Relaxed structures from a DFT study of dmap adsorbed on Al/Ni-terminated NiAl(110)

They can include metastable forms and reference structures, such as a clean host or a free molecule. Learned potentials proposed many of the starting structures, and made any amorphous part.

A slab (Al32C5H12NNi32O), relaxed in rev-vdW-DF2 with the first 32 atoms held:
83
Lattice="9.9787 0 0 -3.3262 9.408 0 0 0 25" pbc="T T F"
Ni 0 0 6
Al 2.495 0 6
Ni 4.989 0 6
Al 7.484 0 6
Al -0.832 2.352 6
Ni 1.663 2.352 6
Al 4.158 2.352 6
Ni 6.652 2.352 6
Ni -1.663 4.704 6
Al 0.832 4.704 6
Ni 3.326 4.704 6
Al 5.821 4.704 6
Al -2.495 7.056 6
Ni 0 7.056 6
Al 2.495 7.056 6
Ni 4.989 7.056 6
Al 0.832 1.176 8.037
Ni 3.326 1.176 8.037
Al 5.821 1.176 8.037
Ni 8.316 1.176 8.037
Ni 0 3.528 8.037
Al 2.495 3.528 8.037
Ni 4.989 3.528 8.037
Al 7.484 3.528 8.037
Al -0.832 5.88 8.037
Ni 1.663 5.88 8.037
Al 4.158 5.88 8.037
Ni 6.653 5.88 8.037
Ni -1.663 8.232 8.037
Al 0.832 8.232 8.037
Ni 3.326 8.232 8.037
Al 5.821 8.232 8.037
Ni 4.995 0 10.024
Al 7.472 0.005 10.047
Ni 6.653 2.344 10.019
Al -0.832 2.364 10.035
Ni 1.665 2.369 10.007
Al 0.823 4.711 10.043
Ni 3.314 4.701 10.012
Al 5.807 4.689 10.046
Al 2.483 7.053 10.037
Al 2.502 0.016 10.052
Al 4.158 2.352 10.052
Ni -1.661 4.742 10.071
Ni -0.034 7.044 10.078
Ni 4.999 7.061 10.079
Al 7.476 7.065 10.083
Ni 6.646 9.395 10.083
Ni 3.337 1.217 11.993
Ni 8.316 1.212 11.96
Ni 4.958 3.505 11.992
Ni -0.003 3.554 11.962
Ni 6.614 5.77 11.963
Ni 1.64 5.878 11.96
Ni 3.286 8.217 11.97
Ni -1.575 8.305 11.982
Al 0.841 1.241 12.107
Al 7.466 3.509 12.106
Al 4.107 5.853 12.125
Al 0.838 8.259 12.126
Al 5.823 1.175 12.171
Al 2.479 3.54 12.156
Al 5.701 8.305 12.154
Al -0.818 5.862 12.369
O 6.848 7.538 13.359
N -0.976 5.961 14.644
H -1.196 3.873 14.847
H 7.244 4.766 14.769
H 0.894 4.978 14.787
H 0.99 6.754 14.804
C 6.954 7.485 14.787
H -0.965 8.057 14.765
H 0.464 0.22 15.107
H 6.305 6.657 15.131
H 5.447 9.004 15.135
C 8.267 4.789 15.169
C 0.412 5.89 15.162
C -1.573 7.223 15.159
C 6.484 8.786 15.428
H 8.235 4.824 16.274
H 0.399 5.884 16.268
H -1.486 7.223 16.265
H 6.528 8.71 16.525

A slab (Al32C5H12NNi32O), relaxed in rev-vdW-DF2 with the first 32 atoms held:
83
Lattice="9.9787 0 0 -3.3262 9.408 0 0 0 25" pbc="T T F"
Ni 0 0 6
Al 2.495 0 6
Ni 4.989 0 6
Al 7.484 0 6
Al -0.832 2.352 6
Ni 1.663 2.352 6
Al 4.158 2.352 6
Ni 6.652 2.352 6
Ni -1.663 4.704 6
Al 0.832 4.704 6
Ni 3.326 4.704 6
Al 5.821 4.704 6
Al -2.495 7.056 6
Ni 0 7.056 6
Al 2.495 7.056 6
Ni 4.989 7.056 6
Al 0.832 1.176 8.037
Ni 3.326 1.176 8.037
Al 5.821 1.176 8.037
Ni 8.316 1.176 8.037
Ni 0 3.528 8.037
Al 2.495 3.528 8.037
Ni 4.989 3.528 8.037
Al 7.484 3.528 8.037
Al -0.832 5.88 8.037
Ni 1.663 5.88 8.037
Al 4.158 5.88 8.037
Ni 6.653 5.88 8.037
Ni -1.663 8.232 8.037
Al 0.832 8.232 8.037
Ni 3.326 8.232 8.037
Al 5.821 8.232 8.037
Ni 0.007 -0.001 10.019
Ni 4.992 0.004 10.022
Ni 1.656 2.349 10.033
Ni 6.664 2.339 10.018
Al 9.142 2.335 10.032
Ni -1.66 4.694 10.01
Al 5.824 4.707 10.035
Ni 4.981 7.04 10.043
Al -2.488 7.053 10.046
Ni 0.013 7.054 10.05
Al 4.158 9.401 10.05
Al 4.161 2.356 10.051
Al 0.85 4.708 10.074
Ni 3.345 4.725 10.126
Al 2.504 7.052 10.066
Al -0.828 9.404 10.057
Ni -0.038 3.474 11.937
Ni 5.049 3.544 11.931
Ni 3.334 1.17 11.982
Ni 8.315 1.168 11.976
Ni 6.639 5.864 11.962
Ni 1.611 5.98 12.001
Ni -1.668 8.228 11.985
Ni 3.346 8.213 11.982
Al 2.506 3.471 12.142
Al 7.488 3.523 12.145
Al -0.865 5.87 12.114
Al 5.831 8.236 12.09
Al 0.834 1.166 12.172
Al 5.825 1.175 12.154
Al 0.833 8.267 12.163
Al 4.213 5.898 12.616
O 2.728 4.8 13.478
H 0.577 3.82 14.845
H 6.096 7.612 14.823
H 5.154 4.127 14.944
C 2.527 4.761 14.914
H 6.471 5.308 14.912
H 0.532 5.598 14.941
N 4.552 6.17 14.857
H 4.44 8.283 14.891
H 2.611 6.89 15.149
H 3.039 3.851 15.277
C 1.061 4.699 15.294
C 5.471 5.109 15.322
C 5.095 7.481 15.26
C 3.206 6.01 15.446
H 0.964 4.633 16.39
H 5.512 5.094 16.427
H 5.176 7.539 16.362
H 3.267 5.98 16.552

A slab (Al32C5H12NNi32O), relaxed in rev-vdW-DF2 with the first 32 atoms held:
83
Lattice="9.9787 0 0 -3.3262 9.408 0 0 0 25" pbc="T T F"
Ni 0 0 6
Al 2.495 0 6
Ni 4.989 0 6
Al 7.484 0 6
Al -0.832 2.352 6
Ni 1.663 2.352 6
Al 4.158 2.352 6
Ni 6.652 2.352 6
Ni -1.663 4.704 6
Al 0.832 4.704 6
Ni 3.326 4.704 6
Al 5.821 4.704 6
Al -2.495 7.056 6
Ni 0 7.056 6
Al 2.495 7.056 6
Ni 4.989 7.056 6
Al 0.832 1.176 8.037
Ni 3.326 1.176 8.037
Al 5.821 1.176 8.037
Ni 8.316 1.176 8.037
Ni 0 3.528 8.037
Al 2.495 3.528 8.037
Ni 4.989 3.528 8.037
Al 7.484 3.528 8.037
Al -0.832 5.88 8.037
Ni 1.663 5.88 8.037
Al 4.158 5.88 8.037
Ni 6.653 5.88 8.037
Ni -1.663 8.232 8.037
Al 0.832 8.232 8.037
Ni 3.326 8.232 8.037
Al 5.821 8.232 8.037
Ni 6.654 2.342 10.013
Al 4.16 2.355 10.035
Ni -1.655 4.7 10.047
Ni 3.318 4.689 10.044
Al 5.826 4.699 10.05
Al 2.495 7.05 10.048
Ni 0.002 7.061 10.021
Ni 4.993 7.053 10.017
Ni 1.677 9.398 10.019
Al 4.153 9.393 10.036
Ni 6.647 9.405 10.033
Al 2.501 0.007 10.055
Al -0.817 2.355 10.07
Ni 1.682 2.374 10.12
Al 0.839 4.701 10.063
Al -2.492 7.051 10.055
Ni 8.282 1.126 11.942
Ni 3.392 1.206 11.941
Ni 4.971 3.505 11.965
Ni -0.055 3.623 11.989
Ni 1.681 5.862 11.976
Ni 6.647 5.874 11.984
Ni -1.66 8.226 11.978
Ni 3.322 8.224 11.978
Al 0.844 1.128 12.134
Al 7.458 3.515 12.13
Al 4.167 5.886 12.098
Al 0.831 8.237 12.148
Al 5.828 1.17 12.16
Al -0.833 5.912 12.159
Al 5.82 8.22 12.16
Al 2.554 3.551 12.63
O 1.079 2.466 13.472
H 4.805 4.748 14.825
H 9.204 1.048 14.893
C 0.842 2.484 14.904
H 4.784 2.975 14.933
N 2.874 3.881 14.893
H 2.776 5.991 14.874
H 1.202 5.196 14.993
H 0.167 3.335 15.102
H 0.836 0.331 15.178
H 2.834 1.831 15.323
C 4.296 3.893 15.29
C 2.245 5.145 15.331
C 0.195 1.201 15.39
C 2.21 2.718 15.52
H 4.385 3.966 16.39
H 2.288 5.232 16.434
H 0.024 1.259 16.476
H 2.134 2.861 16.616

A slab (Al32C5H12NNi32O), relaxed in rev-vdW-DF2 with the first 32 atoms held:
83
Lattice="9.9787 0 0 -3.3262 9.408 0 0 0 25" pbc="T T F"
Ni 0 0 6
Al 2.495 0 6
Ni 4.989 0 6
Al 7.484 0 6
Al -0.832 2.352 6
Ni 1.663 2.352 6
Al 4.158 2.352 6
Ni 6.652 2.352 6
Ni -1.663 4.704 6
Al 0.832 4.704 6
Ni 3.326 4.704 6
Al 5.821 4.704 6
Al -2.495 7.056 6
Ni 0 7.056 6
Al 2.495 7.056 6
Ni 4.989 7.056 6
Al 0.832 1.176 8.037
Ni 3.326 1.176 8.037
Al 5.821 1.176 8.037
Ni 8.316 1.176 8.037
Ni 0 3.528 8.037
Al 2.495 3.528 8.037
Ni 4.989 3.528 8.037
Al 7.484 3.528 8.037
Al -0.832 5.88 8.037
Ni 1.663 5.88 8.037
Al 4.158 5.88 8.037
Ni 6.653 5.88 8.037
Ni -1.663 8.232 8.037
Al 0.832 8.232 8.037
Ni 3.326 8.232 8.037
Al 5.821 8.232 8.037
Ni 4.98 0 10.023
Al 4.169 2.357 10.039
Al 0.845 4.718 10.049
Ni 3.342 4.709 10.011
Al 5.831 4.697 10.043
Ni 4.989 7.04 10.009
Al 7.486 7.044 10.036
Ni -0.001 7.065 10.022
Al -0.822 9.401 10.047
Al 4.147 9.389 10.045
Ni 0.002 0.013 10.081
Al -0.822 2.344 10.085
Ni 1.656 2.346 10.077
Ni 6.687 2.365 10.073
Ni 8.316 4.666 10.079
Al 2.494 7.056 10.052
Ni 8.217 1.089 11.969
Ni 3.361 1.19 11.968
Ni 5.02 3.536 11.966
Ni 0.038 3.637 11.973
Ni 1.698 5.903 11.993
Ni 6.659 5.857 11.959
Ni -1.663 8.19 11.967
Ni 3.314 8.193 11.992
Al 0.946 1.094 12.147
Al 5.808 1.153 12.113
Al 2.554 3.556 12.121
Al -0.808 5.897 12.121
Al 5.812 8.171 12.114
Al 4.174 5.869 12.157
Al 0.829 8.233 12.172
Al 7.469 3.536 12.374
O -0.162 1.94 13.34
N 7.641 3.443 14.649
H 7.053 1.401 14.75
C -0.099 2.115 14.758
H -0.411 4.222 14.752
H 6.083 4.872 14.79
H 7.721 5.566 14.79
H 5.735 2.582 14.913
H 0.939 2.421 15.01
H 8.688 0.312 15.115
C -0.937 3.337 15.148
C 6.778 2.368 15.188
C 7.108 4.732 15.159
H 0.461 0.102 15.277
C 9.607 0.795 15.473
H 6.866 2.321 16.289
H -0.949 3.414 16.254
H 7.114 4.728 16.265
H 9.533 0.949 16.56

A slab (Al32C5H12NNi32O), relaxed in rev-vdW-DF2 with the first 32 atoms held:
83
Lattice="9.9787 0 0 -3.3262 9.408 0 0 0 25" pbc="T T F"
Ni 0 0 6
Al 2.495 0 6
Ni 4.989 0 6
Al 7.484 0 6
Al -0.832 2.352 6
Ni 1.663 2.352 6
Al 4.158 2.352 6
Ni 6.652 2.352 6
Ni -1.663 4.704 6
Al 0.832 4.704 6
Ni 3.326 4.704 6
Al 5.821 4.704 6
Al -2.495 7.056 6
Ni 0 7.056 6
Al 2.495 7.056 6
Ni 4.989 7.056 6
Al 0.832 1.176 8.037
Ni 3.326 1.176 8.037
Al 5.821 1.176 8.037
Ni 8.316 1.176 8.037
Ni 0 3.528 8.037
Al 2.495 3.528 8.037
Ni 4.989 3.528 8.037
Al 7.484 3.528 8.037
Al -0.832 5.88 8.037
Ni 1.663 5.88 8.037
Al 4.158 5.88 8.037
Ni 6.653 5.88 8.037
Ni -1.663 8.232 8.037
Al 0.832 8.232 8.037
Ni 3.326 8.232 8.037
Al 5.821 8.232 8.037
Ni 1.668 2.342 10.05
Ni 6.652 2.361 10.033
Ni -1.661 4.698 10.019
Al 0.836 4.7 10.046
Ni 3.335 4.706 10.01
Al 5.834 4.715 10.032
Al -2.489 7.059 10.049
Ni 0.01 7.07 10.042
Al 2.491 7.053 10.035
Ni 5.004 7.05 10.018
Ni 6.648 9.405 10.022
Al 4.16 2.334 10.074
Al -0.828 2.351 10.057
Al -0.826 9.402 10.066
Ni 1.648 9.385 10.126
Al 4.154 9.404 10.051
Ni 5.026 3.585 11.936
Ni 3.328 8.17 11.933
Ni 3.213 1.194 12.001
Ni 8.322 1.173 11.982
Ni 0 3.536 11.985
Ni 1.671 5.902 11.965
Ni 6.658 5.885 11.975
Ni -1.642 8.222 11.98
Al 5.878 1.186 12.14
Al 2.491 3.565 12.114
Al -0.833 5.871 12.09
Al 4.162 5.88 12.147
Al 0.798 1.164 12.163
Al 7.493 3.531 12.171
Al 5.82 8.23 12.154
Al 0.827 8.178 12.617
O 4.702 0.535 13.478
H 4.94 2.889 14.843
H -0.213 5.854 14.828
C 4.674 0.739 14.914
H 3.241 2.362 14.942
H 2.091 6.234 14.921
H -1.378 7.209 14.881
N 0.661 7.777 14.859
H 2.789 7.86 14.963
H -0.643 9.386 15.143
H 5.699 0.545 15.277
C 4.263 2.148 15.294
C -0.412 6.846 15.259
C 1.957 7.244 15.333
C 0.38 9.105 15.445
H 4.296 2.261 16.389
H -0.449 6.756 16.36
H 1.976 7.208 16.438
H 0.424 9.059 16.55
